Relaxed surfaces of LaFe2Si2 (I4/mmm)

Miller indices refer to the conventional cell with roughly a = 4.0 Å, c = 9.8 Å. A slab's termination, or an adsorbate's site, needn't be the most stable one. Unless it was free, the lattice is the bulk crystal's, which may come from another functional.

A (001) slab (12 Fe, 6 La and 12 Si atoms), relaxed in PBEsol:
30
Lattice="5.6687 0 0 0 5.6687 0 0 0 30.3204" pbc="T T F"
La 0 0 8.164
Si 2.834 0 9.272
Si 0 2.834 9.271
Fe 1.435 1.435 10.273
Fe 4.233 1.435 10.273
Fe 1.435 4.234 10.273
Fe 4.233 4.234 10.273
Si 0 0 11.319
Si 2.834 2.834 11.353
La 2.834 0 12.707
La 0 2.834 12.705
Si 0 0 14.107
Si 2.834 2.834 14.123
Fe 1.414 1.417 15.16
Fe 4.254 1.417 15.16
Fe 1.414 4.251 15.16
Fe 4.254 4.251 15.16
Si 2.834 0 16.198
Si 0 2.834 16.213
La 0 0 17.615
La 2.834 2.834 17.613
Si 2.834 0 18.967
Si 0 2.834 19.001
Fe 1.435 1.399 20.048
Fe 4.233 1.399 20.048
Fe 1.435 4.269 20.048
Fe 4.233 4.269 20.048
Si 0 0 21.049
Si 2.834 2.834 21.049
La 0 2.834 22.157

A (001) slab (6 Fe, 3 La and 6 Si atoms), relaxed in PBEsol with the first 5 atoms held:
15
Lattice="4.0084 0 0 0 4.0084 0 0 0 28.9165" pbc="T T F"
La 2.004 2.004 12.713
Si 0 0 14.117
Fe 2.004 0 15.16
Fe 0 2.004 15.16
Si 2.004 2.004 16.203
La 0 0 8.09
Si 2.004 2.004 9.177
Fe 2.004 0 10.253
Fe 0 2.004 10.253
Si 0 0 11.332
La 0 0 17.624
Si 2.004 2.004 19.033
Fe 2.004 0 20.047
Fe 0 2.004 20.047
Si 0 0 20.973

A (103) slab (12 Fe, 6 La and 12 Si atoms), relaxed in PBEsol:
30
Lattice="4.0084 0 0 -2.0042 7.7522 0 0 0 29.5562" pbc="T T F"
Fe 2.004 1.552 8.039
Si 0 7.138 8.344
La 2.004 4.69 8.531
Si 0 2.28 8.702
Fe 0 0.026 9.118
Fe 0 6.145 10.339
Si 0 3.931 10.784
La 2.004 1.508 10.967
Si 2.004 6.826 11.17
Fe 2.004 4.61 11.592
Fe 0 3.075 12.883
Si 0 0.856 13.338
La 0 6.177 13.519
Si 2.004 3.734 13.677
Fe 2.004 1.525 14.14
Fe 2.004 7.722 15.416
Si 2.004 5.513 15.879
La 0 3.07 16.037
Si 2.004 0.639 16.218
Fe 0 6.172 16.673
Fe 2.004 4.637 17.964
Si 2.004 2.42 18.386
La 2.004 7.739 18.589
Si 0 5.316 18.772
Fe 0 3.102 19.217
Fe 2.004 1.469 20.438
Si 0 6.966 20.854
La 2.004 4.557 21.026
Si 0 2.109 21.212
Fe 2.004 7.695 21.517

A (105) slab (24 Fe, 12 La and 24 Si atoms), relaxed in PBEsol:
60
Lattice="8.0167 0 0 -2.0042 11.1519 0 0 0 26.1932" pbc="T T F"
La 0.001 0.217 8.1
Si 2.053 2.485 8.314
Si 5.965 2.486 8.314
Fe 2.006 4.659 8.504
Fe 6.011 4.659 8.508
Fe 0 2.908 9.148
Fe 4.009 2.926 9.246
Si 0.001 5.201 9.297
Si 4.007 5.192 9.34
La 2.009 7.586 9.626
La 6.008 7.578 9.677
Si 0.016 9.963 9.947
Fe 2.017 1.055 10.022
Fe 5.999 1.057 10.022
Si 3.992 9.965 9.95
Fe 2.003 10.44 10.876
Fe 6.013 10.405 10.868
Si 0 1.528 10.964
Si 4.008 1.527 10.992
La 2.001 3.931 11.335
La 6.016 3.929 11.337
Si 4.002 6.348 11.711
Si 0.007 6.35 11.706
Fe -0.005 8.608 11.751
Fe 4.013 8.609 11.753
Fe 2.003 6.827 12.639
Fe 6.013 6.817 12.638
Si 2.003 9.091 12.687
Si 6.014 9.08 12.709
La 2.002 0.346 13.097
La 6.015 0.347 13.096
Si -0.001 2.764 13.484
Si 4.009 2.754 13.506
Fe -0.001 5.028 13.556
Fe 4.009 5.018 13.554
Fe 1.999 3.235 14.44
Fe 6.017 3.237 14.442
Si 2.011 5.496 14.482
Si 6.006 5.495 14.487
La -0.003 7.916 14.856
La 4.012 7.914 14.858
Si 2.005 10.317 15.201
Si 6.013 10.316 15.229
Fe -0.001 1.44 15.325
Fe 4.009 1.405 15.317
Si 2.02 1.879 16.243
Si 5.996 1.882 16.246
Fe 0.013 10.788 16.171
Fe 3.996 10.79 16.171
La 0.004 4.266 16.516
La 4.003 4.259 16.568
Si 6.011 6.643 16.896
Si 2.005 6.653 16.853
Fe 2.003 8.919 16.947
Fe 6.012 8.936 17.045
Fe 0.002 7.186 17.685
Fe 4.006 7.186 17.689
Si 0.048 9.359 17.88
Si 3.96 9.359 17.879
La -0.001 0.476 18.094

A (116) slab (16 Fe, 8 La and 16 Si atoms), relaxed in PBEsol:
40
Lattice="5.6687 0 0 0 9.8106 0 0 0 25.9303" pbc="T T F"
Si 0 3.345 7.923
La 0 0.161 8.179
Fe 1.59 4.908 8.155
Fe 4.079 4.908 8.155
Si 0 6.542 8.26
Si 2.834 0.715 9.217
Fe 1.436 2.466 9.398
Fe 4.233 2.466 9.398
La 2.834 7.351 9.396
Si 2.834 4.199 9.846
Si 0 8.007 10.593
Fe 1.417 9.771 10.802
Fe 4.252 9.771 10.802
La 0 4.864 10.87
Si 0 1.729 11
Si 2.834 5.573 12.081
Fe 1.415 7.333 12.224
Fe 4.254 7.333 12.224
La 2.834 2.399 12.295
Si 2.834 9.067 12.429
Si 0 3.137 13.501
La 0 9.806 13.635
Fe 1.419 4.872 13.707
Fe 4.249 4.872 13.707
Si 0 6.631 13.849
Si 2.834 0.664 14.93
Fe 1.418 2.433 15.128
Fe 4.251 2.433 15.128
La 2.834 7.34 15.06
Si 2.834 4.198 15.337
Si 0 8.005 16.084
La 0 4.853 16.535
Fe 1.398 9.738 16.532
Fe 4.27 9.738 16.532
Si 0 1.679 16.714
Si 2.834 5.663 17.67
La 2.834 2.233 17.751
Fe 1.244 7.297 17.775
Fe 4.424 7.297 17.775
Si 2.834 8.859 18.007
